Relaxed structures from a DFT study of F on O's site next to F on O's site in HfO2 (P21/c)

They can include metastable forms and reference structures, such as a clean host or a free molecule. Learned potentials proposed many of the starting structures, and made any amorphous part.

A periodic cell (F2Hf48O94, charge +2), relaxed in HSE06:
144
Lattice="-4.2463 10.3485 -5.2284 4.2463 10.3485 5.2284 11.134 -5.1742 -5.2284" pbc="T T T"
Hf 7.75 7.598 -9.002
O 6.314 6.406 -7.938
O 6.657 3.885 -7.73
O 6.716 9.062 -7.724
O 3.442 6.859 -7.055
O 8.513 1.725 -7.037
F 8.548 6.869 -6.935
Hf 5.069 2.758 -6.767
Hf -0.004 7.987 -6.753
Hf 5.12 7.979 -6.751
Hf 7.333 0.211 -6.316
Hf 7.248 5.232 -6.34
Hf 2.222 5.388 -6.321
Hf 2.207 10.562 -6.325
Hf 7.349 10.557 -6.314
O 9.054 -0.869 -6.03
O 3.957 4.299 -6.019
O 9.045 4.354 -6.008
O 9.053 9.419 -6.016
O -1.202 9.476 -6.006
O 3.927 9.465 -6.034
O 10.89 -3.831 -5.347
O 5.769 1.345 -5.337
O 10.899 1.328 -5.348
O 0.658 6.508 -5.344
O 5.879 6.502 -5.313
O 10.881 6.51 -5.342
O 0.639 11.679 -5.34
O 5.771 11.685 -5.347
O 10.901 11.668 -5.341
O 6.277 3.866 -5.114
O 1.121 9.027 -5.115
O 6.228 9.035 -5.11
O 8.086 0.886 -4.431
O 2.975 6.071 -4.438
F 8.15 6.094 -4.423
O -2.19 11.237 -4.379
O 2.957 11.238 -4.448
O 8.086 11.213 -4.436
Hf 4.649 10.154 -4.15
Hf 9.791 15.298 -4.158
Hf 9.788 -0.201 -4.147
Hf 9.922 4.903 -4.119
Hf 4.652 4.961 -4.123
Hf -0.459 10.145 -4.137
Hf 9.795 10.126 -4.144
Hf 12.052 2.339 -3.695
Hf 6.906 2.369 -3.685
Hf 12.037 7.549 -3.694
Hf 1.773 7.56 -3.708
Hf 1.786 12.724 -3.713
Hf 6.886 12.717 -3.715
Hf 12.031 12.703 -3.709
Hf 6.821 7.645 -3.638
O 8.643 -1.72 -3.406
O 3.483 3.471 -3.403
O 8.612 3.52 -3.414
O 3.491 8.649 -3.403
O 8.603 8.612 -3.425
O -1.657 8.657 -3.394
O -1.645 13.783 -3.359
O 3.491 13.82 -3.409
O 8.609 13.802 -3.421
O 10.461 1.243 -2.727
O 5.333 1.255 -2.726
O 0.195 6.449 -2.731
O 5.311 6.439 -2.72
O 10.456 6.402 -2.735
O 0.191 11.629 -2.719
O 5.321 11.593 -2.726
O 10.452 11.59 -2.73
O 5.349 16.783 -2.725
O 5.817 -1.259 -2.503
O 0.676 3.928 -2.507
O 5.803 3.92 -2.503
O 10.957 3.898 -2.508
O 0.671 9.106 -2.501
O 5.81 9.078 -2.499
O 10.916 9.079 -2.507
O 0.699 14.282 -2.494
O 5.814 14.262 -2.504
O 7.656 6.845 -1.866
O 2.513 1.704 -1.81
O 7.657 1.708 -1.83
O 12.789 1.684 -1.82
O 2.511 6.883 -1.817
O 12.765 6.889 -1.82
O 7.63 12.043 -1.828
O 2.515 12.064 -1.82
O 2.532 17.244 -1.821
Hf -0.904 2.806 -1.546
Hf 4.228 2.796 -1.523
Hf 9.36 2.806 -1.524
Hf -0.901 7.974 -1.54
Hf 4.208 7.968 -1.509
Hf 9.357 7.966 -1.527
Hf -0.773 13.209 -1.507
Hf 4.24 13.155 -1.527
Hf 1.332 0.211 -1.079
Hf 1.332 5.393 -1.1
Hf 6.458 5.383 -1.078
Hf 11.594 5.388 -1.079
Hf 1.349 10.571 -1.098
Hf 6.449 10.562 -1.067
Hf 1.366 15.766 -1.085
O 3.035 4.279 -0.78
O 8.17 4.285 -0.787
O 13.307 4.293 -0.8
O 3.043 9.474 -0.795
O 8.165 9.452 -0.799
O 3.062 14.651 -0.797
O 4.88 6.497 -0.107
O 10.025 6.509 -0.115
O 4.882 11.681 -0.107
O 0.234 3.844 0.101
O 5.361 3.843 0.119
O 10.494 3.848 0.105
O 0.243 9.003 0.114
O 5.356 9.017 0.114
O 10.495 9.023 0.112
O 0.262 14.198 0.105
O 5.381 14.193 0.111
O 0.236 19.363 0.123
O 2.077 6.027 0.796
O 7.216 6.071 0.784
O 12.347 6.059 0.791
O 2.058 11.212 0.802
O 7.211 11.237 0.787
O 2.096 16.412 0.795
Hf 3.789 4.954 1.087
Hf 8.922 4.965 1.087
Hf 3.788 10.135 1.097
Hf 8.92 10.131 1.086
Hf 3.81 15.311 1.081
Hf 6.023 7.553 1.527
Hf 11.155 7.55 1.528
Hf 6.015 12.718 1.531
O 2.615 8.624 1.815
O 7.734 8.655 1.828
O 2.608 13.817 1.808
O 4.458 6.43 2.501
O 4.443 11.608 2.502
O 4.925 9.098 2.736
Hf 3.363 7.968 3.7

A periodic cell (F2Hf48O94), relaxed in HSE06:
144
Lattice="-4.2463 10.3485 -5.2284 4.2463 10.3485 5.2284 11.134 -5.1742 -5.2284" pbc="T T T"
Hf 7.794 7.511 -8.994
O 6.252 6.448 -7.965
O 6.7 3.956 -7.741
O 6.696 9.08 -7.721
O 8.509 1.747 -7.015
O 3.419 6.878 -7.044
Hf 5.129 2.81 -6.75
Hf -0.03 7.963 -6.753
Hf 5.119 7.994 -6.751
Hf 7.375 5.461 -6.433
Hf 7.341 0.213 -6.309
Hf 2.222 5.39 -6.311
Hf 2.197 10.566 -6.308
Hf 7.35 10.562 -6.32
O 9.11 9.556 -6.086
O 9.051 -0.878 -6.032
O 3.939 4.305 -6.033
O 9.062 4.41 -5.984
O -1.205 9.453 -6.029
O 3.917 9.474 -6.028
F 8.289 7.228 -5.484
O 10.877 -3.865 -5.38
O 5.77 1.322 -5.343
O 10.894 1.337 -5.341
O 0.645 6.504 -5.337
O 5.848 6.49 -5.346
O 10.882 6.471 -5.334
O 0.627 11.686 -5.34
O 5.766 11.683 -5.339
O 10.899 11.685 -5.343
O 6.249 3.818 -5.129
O 1.105 9.021 -5.098
O 6.219 9.042 -5.111
O -2.167 11.223 -4.497
O 8.073 0.842 -4.418
O 2.977 6.065 -4.437
O 2.942 11.231 -4.428
O 8.081 11.218 -4.428
Hf 4.705 4.96 -4.155
Hf 9.804 15.305 -4.162
Hf 9.807 -0.224 -4.142
Hf 9.88 4.898 -4.089
Hf -0.467 10.14 -4.133
Hf 4.656 10.15 -4.143
Hf 9.816 10.145 -4.148
F 7.867 5.648 -3.912
Hf 12.045 2.346 -3.697
Hf 6.912 2.366 -3.712
Hf 1.773 7.547 -3.694
Hf 6.915 7.61 -3.702
Hf 12.015 7.555 -3.709
Hf 1.753 12.731 -3.69
Hf 6.91 12.721 -3.699
Hf 12.033 12.722 -3.709
O 8.709 3.342 -3.457
O 8.626 -1.717 -3.405
O 3.496 3.478 -3.418
O 3.485 8.647 -3.405
O -1.649 8.652 -3.389
O 8.625 8.66 -3.385
O -1.656 13.761 -3.423
O 3.485 13.816 -3.418
O 8.633 13.809 -3.417
O 10.471 1.237 -2.72
O 5.333 1.255 -2.729
O 0.187 6.444 -2.719
O 5.335 6.446 -2.744
O 10.426 6.422 -2.733
O 0.196 11.599 -2.722
O 5.334 11.602 -2.728
O 10.467 11.616 -2.734
O 5.337 16.772 -2.725
O 5.797 -1.264 -2.487
O 0.677 3.924 -2.512
O 5.816 3.92 -2.506
O 10.954 3.919 -2.498
O 0.669 9.092 -2.48
O 5.827 9.084 -2.528
O 10.93 9.093 -2.481
O 0.627 14.234 -2.486
O 5.808 14.265 -2.503
O 2.525 1.706 -1.84
O 7.633 1.72 -1.8
O 12.763 1.735 -1.808
O 2.519 6.88 -1.812
O 12.755 6.889 -1.82
O 7.611 6.967 -1.769
O 2.525 12.055 -1.822
O 7.65 12.071 -1.81
O 2.508 17.207 -1.822
Hf -0.901 2.803 -1.543
Hf 4.236 2.809 -1.536
Hf 9.358 2.779 -1.524
Hf -0.907 7.995 -1.512
Hf 4.238 7.967 -1.533
Hf 9.36 7.992 -1.501
Hf -1.058 13.061 -1.549
Hf 4.235 13.156 -1.533
Hf 1.335 0.209 -1.123
Hf 1.327 5.383 -1.088
Hf 6.471 5.405 -1.103
Hf 11.59 5.395 -1.075
Hf 1.336 10.579 -1.092
Hf 6.469 10.569 -1.088
Hf 1.3 15.699 -1.088
O 3.039 4.281 -0.789
O 8.2 4.32 -0.837
O 13.303 4.296 -0.801
O 3.048 9.47 -0.804
O 8.189 9.497 -0.79
O 3.039 14.639 -0.796
O 4.883 6.494 -0.116
O 10.022 6.509 -0.106
O 4.893 11.683 -0.124
O 5.368 3.848 0.113
O 10.497 3.843 0.115
O 0.223 3.855 0.089
O 0.238 9.003 0.133
O 5.369 9.013 0.096
O 10.491 9.016 0.131
O 5.365 14.199 0.106
O 0.242 19.361 0.101
O 0.239 14.197 0.157
O 2.072 6.021 0.811
O 7.206 6.04 0.792
O 12.339 6.054 0.8
O 2.073 11.227 0.796
O 7.203 11.227 0.795
O 2.075 16.403 0.803
Hf 3.793 4.932 1.101
Hf 8.923 4.957 1.082
Hf 3.793 10.131 1.07
Hf 8.918 10.135 1.097
Hf 3.788 15.313 1.082
Hf 6.018 7.53 1.523
Hf 11.149 7.547 1.54
Hf 6.026 12.729 1.517
O 2.614 8.63 1.805
O 7.732 8.629 1.813
O 2.607 13.81 1.81
O 4.441 6.416 2.497
O 4.451 11.606 2.48
O 4.925 9.083 2.709
Hf 3.358 7.973 3.695

A periodic cell (F2Hf48O94, charge -1, net moment 1 μB), relaxed in HSE06:
144
Lattice="-4.2463 10.3485 -5.2284 4.2463 10.3485 5.2284 11.134 -5.1742 -5.2284" pbc="T T T"
Hf 7.786 7.46 -8.95
O 6.062 6.51 -7.987
O 6.666 3.924 -7.742
O 6.673 9.119 -7.735
O 8.509 1.753 -7.014
O 3.391 6.905 -7.023
Hf -0.025 7.958 -6.758
Hf 5.125 2.817 -6.738
Hf 5.149 7.977 -6.741
Hf 7.426 5.527 -6.585
Hf 7.34 0.213 -6.311
Hf 2.224 5.399 -6.309
Hf 2.214 10.562 -6.307
Hf 7.34 10.564 -6.322
O 9.072 9.51 -6.05
O 9.044 -0.885 -6.033
O 3.932 4.315 -6.034
O 9.062 4.444 -6.001
O -1.2 9.44 -6.037
O 3.928 9.482 -6.016
O 10.89 -3.88 -5.382
O 5.767 1.3 -5.348
O 10.893 1.343 -5.344
O 0.639 6.503 -5.333
O 5.893 6.484 -5.341
O 10.937 6.473 -5.331
F 8.462 7.04 -5.305
O 0.652 11.685 -5.347
O 5.767 11.68 -5.345
O 10.889 11.682 -5.342
O 6.208 3.775 -5.101
O 1.111 9.017 -5.097
O 6.247 9.029 -5.102
O -2.076 11.293 -4.573
O 8.068 0.842 -4.424
O 2.979 6.068 -4.436
O 2.947 11.226 -4.418
O 8.083 11.223 -4.426
Hf 4.727 4.96 -4.164
Hf 9.803 -0.23 -4.139
Hf 9.826 4.931 -4.097
Hf -0.463 10.142 -4.148
Hf 4.664 10.139 -4.143
Hf 9.807 10.139 -4.133
Hf 9.833 15.316 -4.15
Hf 6.907 2.363 -3.719
Hf 12.032 2.358 -3.699
F 7.814 5.603 -3.652
Hf 1.775 7.541 -3.69
Hf 12.021 7.549 -3.706
Hf 6.925 7.585 -3.685
Hf 1.753 12.724 -3.689
Hf 6.918 12.728 -3.698
Hf 12.023 12.728 -3.705
O 8.722 3.319 -3.483
O 8.598 -1.687 -3.395
O 3.495 3.49 -3.417
O 3.482 8.646 -3.397
O -1.656 8.666 -3.39
O 8.612 8.67 -3.359
O -1.675 13.76 -3.387
O 3.485 13.808 -3.421
O 8.622 13.817 -3.412
O 5.336 1.257 -2.732
O 10.468 1.256 -2.724
O 0.181 6.442 -2.718
O 5.329 6.447 -2.738
O 10.416 6.441 -2.736
O 0.195 11.592 -2.721
O 5.334 11.603 -2.73
O 10.465 11.61 -2.732
O 5.328 16.769 -2.726
O 5.788 -1.258 -2.485
O 0.679 3.923 -2.513
O 5.807 3.917 -2.488
O 10.941 3.94 -2.505
O 0.672 9.085 -2.474
O 5.821 9.083 -2.528
O 10.932 9.092 -2.479
O 0.621 14.228 -2.473
O 5.803 14.268 -2.503
O 2.544 1.696 -1.875
O 7.635 1.726 -1.796
O 12.765 1.726 -1.81
O 2.518 6.87 -1.808
O 12.76 6.883 -1.821
O 2.527 12.051 -1.821
O 7.641 12.076 -1.807
O 2.504 17.205 -1.821
O 7.567 7.038 -1.685
Hf -0.893 2.802 -1.534
Hf 4.238 2.81 -1.536
Hf 9.361 2.78 -1.534
Hf -0.911 8.008 -1.508
Hf 4.241 7.96 -1.529
Hf 9.356 7.997 -1.484
Hf -1.055 13.062 -1.524
Hf 4.236 13.154 -1.535
Hf 1.351 0.218 -1.125
Hf 1.318 5.377 -1.079
Hf 6.477 5.408 -1.106
Hf 11.593 5.395 -1.069
Hf 1.343 10.573 -1.087
Hf 6.47 10.568 -1.094
Hf 1.297 15.702 -1.085
O 3.026 4.266 -0.774
O 8.203 4.327 -0.845
O 13.304 4.292 -0.798
O 3.051 9.458 -0.794
O 8.202 9.525 -0.792
O 3.033 14.635 -0.794
O 4.877 6.488 -0.111
O 10.012 6.501 -0.107
O 4.895 11.681 -0.127
O 0.208 3.844 0.085
O 5.36 3.848 0.125
O 10.494 3.838 0.111
O 0.218 9.013 0.138
O 5.375 9.008 0.095
O 10.488 9.008 0.133
O 5.359 14.2 0.104
O 0.264 19.358 0.093
O 0.226 14.196 0.159
O 2.064 6.024 0.816
O 7.194 6.014 0.809
O 12.329 6.054 0.796
O 2.097 11.229 0.801
O 7.202 11.227 0.791
O 2.069 16.403 0.805
Hf 3.776 4.917 1.112
Hf 8.925 4.955 1.082
Hf 3.802 10.127 1.075
Hf 8.92 10.137 1.099
Hf 3.785 15.313 1.084
Hf 6.017 7.521 1.52
Hf 11.161 7.546 1.548
Hf 6.034 12.732 1.511
O 2.611 8.633 1.81
O 7.732 8.618 1.803
O 2.607 13.813 1.816
O 4.437 6.409 2.5
O 4.459 11.608 2.48
O 4.927 9.08 2.704
Hf 3.356 7.978 3.698

A periodic cell (F2Hf48O94, charge +2), relaxed in DD-r2SCAN (22% exact exchange):
144
Lattice="-4.2408 10.328 -5.2028 4.2408 10.328 5.2028 11.0645 -5.164 -5.2028" pbc="T T T"
Hf 7.684 7.583 -8.956
O 6.252 6.394 -7.893
O 6.608 3.879 -7.697
O 6.666 9.046 -7.688
O 8.435 1.742 -6.983
O 3.388 6.865 -7.001
F 8.467 6.879 -6.881
Hf 5.027 2.75 -6.731
Hf -0.024 7.966 -6.718
Hf 5.076 7.958 -6.716
Hf 7.276 0.206 -6.284
Hf 7.197 5.223 -6.312
Hf 2.189 5.373 -6.289
Hf 2.176 10.536 -6.292
Hf 7.291 10.533 -6.281
O 9.005 -0.848 -6.017
O 3.935 4.311 -6.007
O 8.997 4.365 -5.997
O 9.001 9.418 -6.002
O -1.201 9.476 -5.993
O 3.904 9.465 -6.02
O 10.814 -3.824 -5.314
O 5.717 1.342 -5.305
O 10.823 1.327 -5.315
O 0.631 6.496 -5.312
O 5.829 6.488 -5.283
O 10.803 6.499 -5.31
O 10.823 11.645 -5.309
O 0.613 11.656 -5.308
O 5.719 11.662 -5.314
O 6.237 3.855 -5.092
O 1.105 9.005 -5.093
O 6.188 9.013 -5.088
O 8.019 0.863 -4.39
O 2.932 6.036 -4.396
F 8.082 6.058 -4.386
O 2.914 11.193 -4.405
O 8.017 11.17 -4.393
O -2.208 11.192 -4.336
Hf 9.729 -0.199 -4.125
Hf 9.861 4.896 -4.099
Hf 4.618 4.952 -4.102
Hf -0.468 10.126 -4.115
Hf 4.616 10.134 -4.127
Hf 9.735 10.108 -4.121
Hf 9.733 15.27 -4.136
Hf 11.979 2.336 -3.677
Hf 6.857 2.366 -3.667
Hf 1.75 7.546 -3.688
Hf 11.964 7.536 -3.675
Hf 1.764 12.7 -3.694
Hf 6.84 12.694 -3.694
Hf 11.958 12.679 -3.69
Hf 6.779 7.628 -3.624
O 8.605 -1.738 -3.406
O 3.47 3.442 -3.403
O 8.569 3.496 -3.412
O -1.645 8.616 -3.395
O 3.478 8.609 -3.403
O 8.566 8.569 -3.428
O -1.637 13.738 -3.356
O 3.477 13.77 -3.408
O 8.571 13.754 -3.42
O 5.291 1.249 -2.707
O 10.393 1.239 -2.707
O 0.178 6.432 -2.712
O 5.273 6.422 -2.702
O 10.388 6.387 -2.716
O 0.175 11.601 -2.7
O 5.28 11.568 -2.706
O 10.385 11.565 -2.71
O 5.306 16.747 -2.705
O 5.786 -1.256 -2.494
O 0.67 3.92 -2.498
O 5.772 3.913 -2.494
O 10.901 3.891 -2.5
O 0.666 9.088 -2.492
O 5.779 9.062 -2.49
O 10.86 9.062 -2.498
O 5.783 14.235 -2.495
O 0.692 14.253 -2.486
O 2.479 1.72 -1.78
O 7.598 1.722 -1.802
O 12.705 1.7 -1.792
O 7.601 6.846 -1.84
O 2.477 6.889 -1.788
O 12.681 6.895 -1.791
O 7.571 12.04 -1.798
O 2.48 12.061 -1.79
O 2.497 17.23 -1.791
Hf -0.904 2.795 -1.536
Hf 4.203 2.786 -1.514
Hf 9.31 2.796 -1.514
Hf 4.184 7.948 -1.5
Hf 9.308 7.945 -1.519
Hf -0.901 7.953 -1.531
Hf 4.215 13.124 -1.517
Hf -0.775 13.178 -1.499
Hf 1.319 0.205 -1.073
Hf 1.319 5.377 -1.093
Hf 6.42 5.367 -1.072
Hf 11.531 5.373 -1.073
Hf 1.336 10.545 -1.092
Hf 6.411 10.537 -1.062
Hf 1.353 15.729 -1.079
O 3.031 4.289 -0.793
O 8.139 4.294 -0.797
O 13.253 4.304 -0.812
O 3.04 9.476 -0.809
O 8.135 9.451 -0.812
O 3.058 14.642 -0.81
O 4.848 6.484 -0.101
O 9.968 6.496 -0.108
O 4.85 11.658 -0.1
O 0.238 3.833 0.097
O 5.339 3.832 0.115
O 10.448 3.837 0.101
O 0.246 8.983 0.109
O 5.336 8.996 0.111
O 10.449 9.002 0.108
O 0.266 14.166 0.101
O 5.36 14.161 0.107
O 0.24 19.32 0.119
O 2.052 5.993 0.812
O 7.168 6.038 0.801
O 12.274 6.025 0.806
O 2.033 11.167 0.818
O 7.163 11.193 0.803
O 2.071 16.356 0.811
Hf 3.774 4.946 1.084
Hf 8.882 4.957 1.084
Hf 3.772 10.117 1.093
Hf 8.879 10.112 1.082
Hf 3.795 15.282 1.078
Hf 5.995 7.54 1.521
Hf 11.102 7.537 1.521
Hf 5.987 12.695 1.525
O 2.621 8.585 1.789
O 7.714 8.616 1.803
O 2.614 13.766 1.782
O 4.436 6.413 2.495
O 4.42 11.581 2.497
O 4.914 9.08 2.719
Hf 3.357 7.948 3.684

A periodic cell (F2Hf48O94), relaxed in DD-r2SCAN (22% exact exchange):
144
Lattice="-4.2408 10.328 -5.2028 4.2408 10.328 5.2028 11.0645 -5.164 -5.2028" pbc="T T T"
Hf 7.729 7.5 -8.95
O 6.19 6.436 -7.921
O 6.651 3.952 -7.709
O 6.649 9.065 -7.687
O 8.433 1.766 -6.963
O 3.369 6.887 -6.991
Hf 5.088 2.804 -6.717
Hf -0.047 7.945 -6.72
Hf 5.077 7.977 -6.717
Hf 7.317 5.45 -6.4
Hf 7.286 0.213 -6.278
Hf 2.192 5.378 -6.279
Hf 2.168 10.545 -6.277
Hf 7.294 10.539 -6.288
O 9.05 9.539 -6.064
O 9.004 -0.853 -6.019
O 3.92 4.319 -6.02
O 9.008 4.418 -5.962
O -1.202 9.455 -6.017
O 3.896 9.478 -6.016
F 8.244 7.201 -5.44
O 10.802 -3.854 -5.348
O 5.721 1.327 -5.309
O 10.82 1.339 -5.309
O 0.622 6.494 -5.304
O 5.804 6.482 -5.313
O 10.811 6.462 -5.301
O 0.604 11.666 -5.309
O 5.717 11.663 -5.307
O 10.823 11.664 -5.312
O 6.217 3.818 -5.11
O 1.092 9.002 -5.078
O 6.181 9.022 -5.089
O -2.181 11.184 -4.462
O 8.009 0.825 -4.377
O 2.938 6.037 -4.397
O 2.901 11.192 -4.389
O 8.018 11.179 -4.39
Hf 9.75 -0.218 -4.121
Hf 9.818 4.898 -4.068
Hf 4.673 4.955 -4.133
Hf -0.473 10.124 -4.115
Hf 4.624 10.134 -4.121
Hf 9.758 10.127 -4.124
Hf 9.746 15.279 -4.141
F 7.809 5.633 -3.869
Hf 11.973 2.347 -3.678
Hf 6.868 2.369 -3.694
Hf 1.753 7.537 -3.675
Hf 11.945 7.545 -3.691
Hf 6.873 7.598 -3.681
Hf 1.731 12.711 -3.669
Hf 6.865 12.701 -3.681
Hf 11.961 12.702 -3.69
O 8.666 3.326 -3.454
O 8.589 -1.731 -3.405
O 3.484 3.454 -3.419
O -1.64 8.624 -3.384
O 3.473 8.612 -3.405
O 8.584 8.631 -3.374
O -1.645 13.72 -3.422
O 3.471 13.771 -3.417
O 8.595 13.764 -3.417
O 10.405 1.235 -2.701
O 5.294 1.254 -2.709
O 0.171 6.432 -2.7
O 5.298 6.433 -2.725
O 10.36 6.412 -2.712
O 0.18 11.574 -2.703
O 5.295 11.579 -2.709
O 10.402 11.593 -2.714
O 5.298 16.738 -2.705
O 5.769 -1.257 -2.479
O 0.674 3.921 -2.504
O 5.787 3.915 -2.499
O 10.899 3.916 -2.49
O 0.666 9.077 -2.472
O 5.797 9.071 -2.518
O 10.877 9.079 -2.472
O 0.622 14.208 -2.477
O 5.779 14.241 -2.495
O 2.495 1.724 -1.814
O 7.579 1.739 -1.775
O 12.683 1.748 -1.782
O 2.489 6.886 -1.785
O 12.674 6.896 -1.792
O 2.495 12.051 -1.795
O 7.596 12.068 -1.783
O 2.478 17.193 -1.796
O 7.557 6.972 -1.741
Hf -0.899 2.796 -1.534
Hf 4.213 2.802 -1.527
Hf 9.311 2.773 -1.515
Hf -0.906 7.978 -1.502
Hf 4.216 7.95 -1.524
Hf 9.312 7.976 -1.489
Hf -1.066 13.026 -1.542
Hf 4.212 13.128 -1.524
Hf 1.325 0.208 -1.118
Hf 1.316 5.372 -1.082
Hf 6.437 5.392 -1.098
Hf 11.529 5.383 -1.069
Hf 6.434 10.547 -1.082
Hf 1.325 10.556 -1.086
Hf 1.288 15.664 -1.083
O 3.035 4.294 -0.802
O 8.172 4.332 -0.848
O 13.249 4.307 -0.814
O 3.046 9.471 -0.815
O 8.162 9.501 -0.8
O 3.035 14.63 -0.807
O 4.854 6.485 -0.11
O 9.967 6.5 -0.098
O 4.863 11.664 -0.117
O 0.228 3.848 0.085
O 5.35 3.84 0.108
O 10.453 3.834 0.11
O 0.242 8.988 0.128
O 5.351 8.994 0.092
O 10.448 9 0.127
O 5.347 14.171 0.101
O 0.248 19.322 0.096
O 0.243 14.169 0.153
O 2.05 5.993 0.825
O 7.161 6.009 0.805
O 12.268 6.025 0.814
O 2.054 11.187 0.811
O 7.156 11.187 0.811
O 2.055 16.355 0.817
Hf 3.779 4.927 1.097
Hf 8.885 4.952 1.079
Hf 3.78 10.115 1.067
Hf 8.88 10.121 1.094
Hf 3.774 15.288 1.079
Hf 5.993 7.52 1.515
Hf 11.098 7.538 1.533
Hf 6 12.709 1.51
O 2.62 8.595 1.781
O 7.715 8.593 1.787
O 2.613 13.766 1.785
O 4.421 6.403 2.491
O 4.431 11.583 2.474
O 4.915 9.068 2.691
Hf 3.355 7.954 3.677

A periodic cell (F2Hf48O94, charge -1, net moment 1 μB), relaxed in DD-r2SCAN (22% exact exchange):
144
Lattice="-4.2408 10.328 -5.2028 4.2408 10.328 5.2028 11.0645 -5.164 -5.2028" pbc="T T T"
Hf 7.724 7.451 -8.899
O 6.006 6.493 -7.947
O 6.614 3.919 -7.716
O 6.624 9.104 -7.701
O 8.435 1.77 -6.964
O 3.343 6.912 -6.972
Hf 5.086 2.811 -6.708
Hf -0.041 7.941 -6.725
Hf 5.107 7.961 -6.707
Hf 7.373 5.516 -6.55
Hf 7.286 0.213 -6.279
Hf 2.195 5.387 -6.279
Hf 2.186 10.542 -6.279
Hf 7.285 10.541 -6.289
O 8.999 -0.86 -6.021
O 3.914 4.329 -6.024
O 9.012 4.445 -5.981
O -1.197 9.441 -6.026
O 3.908 9.485 -6.005
O 9.011 9.491 -6.024
O 10.817 -3.87 -5.348
O 5.72 1.308 -5.315
O 10.82 1.345 -5.312
O 0.617 6.494 -5.302
O 5.846 6.48 -5.307
O 10.871 6.464 -5.301
O 0.63 11.667 -5.318
O 5.719 11.66 -5.314
O 10.814 11.661 -5.312
F 8.423 6.995 -5.245
O 6.181 3.779 -5.088
O 1.099 8.999 -5.079
O 6.209 9.01 -5.08
O -2.086 11.261 -4.542
O 8.006 0.827 -4.385
O 2.943 6.04 -4.399
O 2.908 11.187 -4.381
O 8.02 11.186 -4.389
Hf 9.747 -0.224 -4.118
Hf 9.759 4.935 -4.08
Hf 4.698 4.957 -4.147
Hf -0.467 10.127 -4.13
Hf 4.632 10.124 -4.122
Hf 9.749 10.122 -4.109
Hf 9.767 15.288 -4.131
Hf 6.864 2.369 -3.703
Hf 11.961 2.361 -3.682
Hf 1.756 7.531 -3.673
Hf 11.953 7.539 -3.689
Hf 6.882 7.573 -3.663
Hf 1.732 12.704 -3.671
Hf 6.871 12.706 -3.68
Hf 11.952 12.709 -3.688
F 7.748 5.583 -3.592
O 8.68 3.306 -3.481
O 8.56 -1.7 -3.396
O 3.484 3.467 -3.421
O -1.647 8.638 -3.387
O 3.469 8.612 -3.397
O -1.664 13.726 -3.381
O 3.473 13.764 -3.42
O 8.58 13.772 -3.415
O 8.57 8.644 -3.347
O 5.299 1.256 -2.715
O 10.405 1.255 -2.706
O 0.167 6.43 -2.699
O 5.292 6.435 -2.72
O 10.35 6.433 -2.718
O 0.18 11.568 -2.704
O 5.295 11.579 -2.712
O 10.4 11.587 -2.712
O 5.291 16.736 -2.708
O 5.761 -1.251 -2.477
O 0.676 3.919 -2.504
O 5.778 3.912 -2.485
O 10.885 3.939 -2.499
O 0.67 9.07 -2.468
O 5.791 9.071 -2.519
O 10.88 9.079 -2.471
O 0.618 14.203 -2.466
O 5.775 14.244 -2.496
O 2.515 1.713 -1.853
O 7.582 1.745 -1.773
O 12.688 1.738 -1.786
O 2.49 6.875 -1.784
O 12.68 6.89 -1.794
O 2.499 12.046 -1.796
O 7.586 12.075 -1.781
O 2.477 17.19 -1.798
O 7.512 7.047 -1.655
Hf -0.889 2.794 -1.524
Hf 4.217 2.803 -1.529
Hf 9.315 2.775 -1.527
Hf 4.22 7.943 -1.521
Hf -0.908 7.991 -1.499
Hf 9.308 7.982 -1.473
Hf -1.057 13.029 -1.514
Hf 4.214 13.127 -1.527
Hf 1.341 0.219 -1.122
Hf 1.309 5.366 -1.073
Hf 6.447 5.395 -1.106
Hf 11.529 5.384 -1.067
Hf 1.334 10.549 -1.081
Hf 6.436 10.546 -1.088
Hf 1.287 15.669 -1.08
O 8.177 4.339 -0.857
O 3.022 4.276 -0.785
O 13.247 4.302 -0.812
O 3.049 9.459 -0.805
O 8.177 9.531 -0.803
O 3.029 14.625 -0.806
O 4.849 6.478 -0.107
O 9.958 6.494 -0.1
O 4.867 11.662 -0.122
O 0.216 3.835 0.083
O 5.344 3.841 0.117
O 10.45 3.83 0.105
O 0.223 8.999 0.133
O 5.358 8.99 0.091
O 10.446 8.993 0.128
O 5.341 14.174 0.099
O 0.267 19.322 0.088
O 0.23 14.169 0.154
O 2.046 6 0.826
O 7.15 5.984 0.82
O 12.257 6.024 0.808
O 2.081 11.191 0.815
O 7.156 11.186 0.806
O 2.051 16.357 0.817
Hf 3.765 4.915 1.105
Hf 8.887 4.95 1.078
Hf 3.791 10.112 1.071
Hf 8.882 10.124 1.095
Hf 3.772 15.288 1.08
Hf 5.994 7.51 1.51
Hf 11.11 7.537 1.541
Hf 6.009 12.714 1.502
O 2.617 8.6 1.785
O 7.717 8.583 1.775
O 2.614 13.77 1.792
O 4.419 6.397 2.492
O 4.439 11.586 2.474
O 4.919 9.065 2.686
Hf 3.354 7.96 3.679
